Relaxed structures from a DFT study of the 180° domain wall on (100) in tetragonal PbTiO3

They can include metastable forms and reference structures, such as a clean host or a free molecule. Learned potentials proposed many of the starting structures, and made any amorphous part.

The unit cell (3 O, 1 Pb and 1 Ti atoms), relaxed in r2SCAN+rVV10:
5
Lattice="3.8992 0 0 0 3.8992 0 0 0 4.1499" pbc="T T T"
Pb 0 0 0.258
O 1.95 0 1.839
O 0 1.95 1.839
Ti 1.95 1.95 2.17
O 1.95 1.95 3.938

The unit cell (3 O, 1 Pb and 1 Ti atoms), relaxed in r2SCAN:
5
Lattice="3.8992 0 0 0 3.8992 0 0 0 4.1499" pbc="T T T"
Pb 0 0 0.261
O 1.95 0 1.838
O 0 1.95 1.838
Ti 1.95 1.95 2.17
O 1.95 1.95 3.935

The unit cell (3 O, 1 Pb and 1 Ti atoms), relaxed in PBEsol:
5
Lattice="3.8992 0 0 0 3.8992 0 0 0 4.1499" pbc="T T T"
Pb 0 0 0.259
O 1.95 0 1.839
O 0 1.95 1.839
Ti 1.95 1.95 2.168
O 1.95 1.95 3.937
